Relaxed point defects in Ge8Te7Se (R3m)

Each is one defect in a periodic cell, named by the atoms that it adds and removes. Nearby atoms may have rearranged, and its site needn't be the most stable one. Unless it was free, the lattice is the bulk crystal's, which may come from another functional.

Te in place of one Ge atom (Ge31Se4Te29), loosely relaxed in r2SCAN+rVV10:
64
Lattice="-8.2836 -4.7825 7.2079 0 9.565 7.2079 -8.2836 4.7825 -7.2079" pbc="T T T"
Te -8.386 7.026 -5.205
Te -10.389 3.456 -5.135
Te -14.57 1.084 -1.583
Te -6.149 8.174 -1.596
Te -8.299 11.788 -1.564
Te -10.371 1.108 -1.487
Te -6.227 1.113 -1.527
Te -2.092 1.098 -1.549
Te -12.428 4.658 -1.471
Te -4.163 4.706 -1.498
Te -10.352 8.243 -1.514
Te -8.286 4.727 -1.421
Ge -12.511 0.073 0.012
Ge -8.287 0.123 0.037
Ge -8.226 7.217 -0.049
Ge -14.516 3.723 0.146
Ge -10.32 3.73 0.128
Ge -6.211 3.777 0.107
Ge -12.387 7.297 0.113
Ge -4.137 7.324 0.137
Se -12.845 2.094 1.655
Te -10.373 -1.263 2.048
Te -6.259 12.937 2.007
Te -6.217 -1.307 2.081
Te -8.143 2.328 2.079
Te -14.398 5.792 2.129
Te -10.247 5.942 2.106
Te -6.178 5.9 2.109
Te -2.055 5.85 2.117
Te -12.436 9.453 2.123
Te -4.142 9.472 2.127
Se -4.131 2.294 2.31
Se -8.291 9.522 2.318
Ge -14.491 1.209 3.36
Te -10.662 2.142 3.473
Ge -4.151 -2.28 3.639
Ge -12.428 -2.212 3.61
Ge -4.108 4.755 3.597
Ge -8.321 11.891 3.559
Ge -6.024 1.339 3.731
Ge -2.18 1.358 3.658
Ge -12.216 4.801 3.669
Ge -16.515 4.895 3.662
Ge -8.197 4.969 3.683
Ge -10.26 8.572 3.674
Ge -6.317 8.591 3.678
Te -12.426 7.005 5.635
Te -8.275 7.079 5.737
Te -4.147 7.08 5.747
Te -8.317 -0.024 5.765
Te -6.169 3.452 5.757
Te -10.215 3.539 6.035
Ge -14.47 5.944 7.145
Ge -8.32 -4.656 7.22
Ge -4.143 9.59 7.165
Ge -10.361 -1.009 7.287
Ge -6.183 6.108 7.33
Ge -2.085 6.088 7.287
Ge -8.117 2.322 7.367
Ge -10.398 6.194 7.361
Se -8.295 4.734 9.503
Ge -8.307 7.177 10.748
Ge -10.235 3.782 10.878
Ge -6.335 3.792 10.883

Te in place of one Ge atom (Ge31Se4Te29, charge -2), relaxed in r2SCAN+rVV10:
64
Lattice="-8.2836 -4.7825 7.2079 0 9.565 7.2079 -8.2836 4.7825 -7.2079" pbc="T T T"
Te -8.32 6.978 -5.234
Te -10.334 3.425 -5.071
Ge -4.198 2.437 -3.644
Ge -8.346 2.428 -3.331
Te -6.236 8.278 -1.684
Te -2.08 1.09 -1.563
Te -14.56 1.075 -1.528
Te -12.447 4.715 -1.517
Te -4.17 4.706 -1.512
Te -8.32 4.768 -1.457
Te -6.185 1.126 -1.396
Te -10.44 1.155 -1.379
Ge -8.449 7.49 -0.144
Ge -12.548 0 0.035
Ge -0.053 0.078 0.031
Ge -6.486 10.886 -0.031
Ge -8.297 0.16 0.101
Ge -10.358 3.814 0.115
Ge -6.263 3.785 0.085
Te -9.063 10.12 0.647
Te -6.234 -1.303 2.048
Te -14.487 5.926 1.983
Te -2.105 5.9 1.974
Te -10.398 -1.317 2.061
Te -8.318 2.348 2.103
Te -10.361 6.026 2.074
Te -6.269 6.005 2.074
Te -12.416 9.49 2.097
Te -4.179 9.46 2.113
Te -6.32 12.933 2.094
Se -12.45 2.332 2.219
Se -4.214 2.317 2.183
Se -8.28 9.502 3.023
Ge -2.224 1.239 3.527
Ge -4.174 4.809 3.484
Ge -12.449 4.856 3.528
Ge -14.448 1.346 3.56
Ge -10.514 1.414 3.595
Ge -6.111 1.402 3.595
Ge -8.317 5.006 3.599
Ge -10.509 8.523 3.945
Ge -5.937 8.351 3.981
Te -2.166 3.446 5.368
Te -0.032 7.105 5.37
Te -10.382 3.5 5.621
Te -6.238 3.512 5.606
Te -8.316 -0.08 5.7
Te -4.074 7.039 5.735
Te -12.44 7.108 5.715
Te -8.309 7.11 5.743
Ge -8.294 2.446 7.117
Ge -12.484 2.513 7.128
Ge -4.114 2.534 7.1
Ge -6.255 -1.076 7.248
Ge -4.052 9.494 7.205
Ge -10.356 -1.051 7.285
Ge -10.413 6.136 7.288
Ge -6.166 6.127 7.273
Se -8.279 4.731 9.398
Ge -8.288 7.12 10.725
Ge -8.297 0.188 10.761
Ge -6.335 3.733 10.822
Ge -10.234 3.829 10.813
Ge -4.136 7.204 10.751

Te in place of one Ge atom (Ge31Se4Te29, charge -1, atomic moments summing to 0.6 μB), loosely relaxed in r2SCAN+rVV10:
64
Lattice="-8.2836 -4.7825 7.2079 0 9.565 7.2079 -8.2836 4.7825 -7.2079" pbc="T T T"
Te -6.209 3.458 -5.151
Te -8.35 7.059 -5.156
Te -10.354 3.483 -5.125
Te -10.327 1.08 -1.556
Te -12.415 4.654 -1.553
Te -6.191 1.122 -1.532
Te -2.068 1.118 -1.534
Te -6.182 8.232 -1.502
Te -10.338 8.261 -1.501
Te -8.285 11.819 -1.519
Te -8.253 4.704 -1.431
Te -4.183 4.699 -1.345
Ge -4.124 0.042 -0.036
Ge -8.281 0.131 0.034
Ge -8.245 7.216 0.005
Ge -10.347 3.721 0.097
Ge -12.388 7.313 0.09
Ge -10.355 10.904 0.12
Ge -6.294 3.685 0.225
Ge -4.161 7.307 0.186
Se -12.848 2.124 1.413
Te -6.187 -1.308 2.073
Te -10.343 -1.196 2.102
Te -8.165 2.287 2.072
Te -14.38 5.743 2.091
Te -10.321 5.863 2.089
Te -6.22 5.856 2.15
Te -2.05 5.872 2.133
Te -12.415 9.427 2.092
Te -4.14 9.529 2.196
Se -4.071 2.333 2.284
Se -8.272 9.504 2.312
Ge -14.341 1.344 3.335
Ge -8.299 -2.352 3.548
Te -11.191 2.132 3.52
Ge -4.127 -2.273 3.632
Ge -12.391 -2.198 3.647
Ge -6.058 1.399 3.626
Ge -16.501 4.848 3.615
Ge -4.115 4.754 3.607
Ge -8.273 4.857 3.648
Ge -8.273 11.952 3.571
Ge -2.152 1.4 3.685
Ge -10.246 8.539 3.661
Ge -6.332 8.591 3.699
Ge -12.246 4.771 3.769
Te -14.535 10.607 5.564
Te -8.379 -0.002 5.68
Te -6.177 3.454 5.714
Te -12.403 7.001 5.683
Te -8.274 7.045 5.731
Te -4.131 7.092 5.76
Te -10.292 3.568 6.022
Ge -12.465 9.591 7.144
Ge -8.266 -4.68 7.19
Ge -6.27 -0.989 7.247
Ge -14.446 6.01 7.2
Ge -10.359 -1.033 7.314
Ge -8.156 2.35 7.314
Ge -6.19 6.108 7.325
Ge -10.394 6.192 7.396
Se -8.286 4.725 9.507
Ge -10.238 3.796 10.88
Ge -6.305 3.76 10.853
